Relaxed crystal structures

Cs2PtC2 (P-3m1), relaxed in r2SCAN+rVV10:
{"group": "P-3m1", "cell": {"a": 5.614, "c": 5.207}, "sites": [["Cs", "2d", "1/3", "2/3", 0.2768], ["Pt", "1a", 0, 0, 0], ["C", "2c", 0, 0, 0.3786]]}

Cs2PtCl3F3 (R3m), relaxed in r2SCAN+rVV10:
{"group": "R3m", "cell": {"a": 6.916, "c": 16.784}, "sites": [["Cs", "3a", 0, 0, 0.262], ["Cs", "3a", 0, 0, 0.7763], ["Pt", "3a", 0, 0, 0.0128], ["Cl", "9b", 0.1583, -0.1583, 0.0899], ["F", "9b", -0.1315, 0.1315, -0.0579]]}

Cs4PtH4 (I4/mmm), relaxed in r2SCAN+rVV10:
{"group": "I4/mmm", "cell": {"a": 4.416, "c": 25.554}, "sites": [["Cs", "4e", 0, 0, 0.4305], ["Cs", "4e", 0, 0, 0.1865], ["Pt", "2a", 0, 0, 0], ["H", "4e", 0, 0, 0.0651], ["H", "4e", 0, 0, 0.307]]}

Cs2Rb2PtH4 (I4/mmm), relaxed in r2SCAN+rVV10:
{"group": "I4/mmm", "cell": {"a": 4.336, "c": 25.042}, "sites": [["Cs", "4e", 0, 0, 0.4291], ["Rb", "4e", 0, 0, 0.1894], ["Pt", "2a", 0, 0, 0], ["H", "4e", 0, 0, 0.0666], ["H", "4e", 0, 0, 0.3043]]}

CsRb3PtH4 (I4mm), relaxed in r2SCAN+rVV10:
{"group": "I4mm", "cell": {"a": 4.29, "c": 24.675}, "sites": [["Cs", "2a", 0, 0, 0.573], ["Rb", "2a", 0, 0, 0.1942], ["Rb", "2a", 0, 0, 0.8166], ["Rb", "2a", 0, 0, 0.4341], ["Pt", "2a", 0, 0, 0.0004], ["H", "2a", 0, 0, 0.0681], ["H", "2a", 0, 0, 0.933], ["H", "2a", 0, 0, 0.6997], ["H", "2a", 0, 0, 0.3128]]}

Cs3PtH3 (P4/mmm), relaxed in r2SCAN+rVV10:
{"group": "P4/mmm", "cell": {"a": 4.417, "c": 9.674}, "sites": [["Cs", "2h", 0.5, 0.5, 0.1822], ["Cs", "1b", 0, 0, 0.5], ["Pt", "1a", 0, 0, 0], ["H", "2g", 0, 0, 0.1724], ["H", "1d", 0.5, 0.5, 0.5]]}

Cs4PtH4 (I4/mmm), relaxed in r2SCAN:
{"group": "I4/mmm", "cell": {"a": 4.485, "c": 25.951}, "sites": [["Cs", "4e", 0, 0, 0.4314], ["Cs", "4e", 0, 0, 0.1871], ["Pt", "2a", 0, 0, 0], ["H", "4e", 0, 0, 0.0642], ["H", "4e", 0, 0, 0.3074]]}

Cs4PtH4 (Pmmm), relaxed in r2SCAN+rVV10:
{"group": "Pmmm", "cell": {"a": 4.6, "b": 5.974, "c": 14.403}, "sites": [["Cs", "1a", 0, 0, 0], ["Cs", "1d", 0.5, 0, 0.5], ["Cs", "2r", 0, 0.5, 0.1982], ["Pt", "1f", 0.5, 0.5, 0], ["H", "4v", 0.5, 0.3045, 0.0811]]}

Cs4PtH4 (P4/nmm), relaxed in r2SCAN+rVV10:
{"group": "P4/nmm", "origin": 1, "cell": {"a": 6.194, "c": 20.105}, "sites": [["Cs", "2a", 0, 0, 0], ["Cs", "4f", 0, 0, 0.2119], ["Cs", "2c", 0, 0.5, 0.5687], ["Pt", "2c", 0, 0.5, 0.1088], ["H", "8j", 0.1884, 0.6884, 0.1084]]}
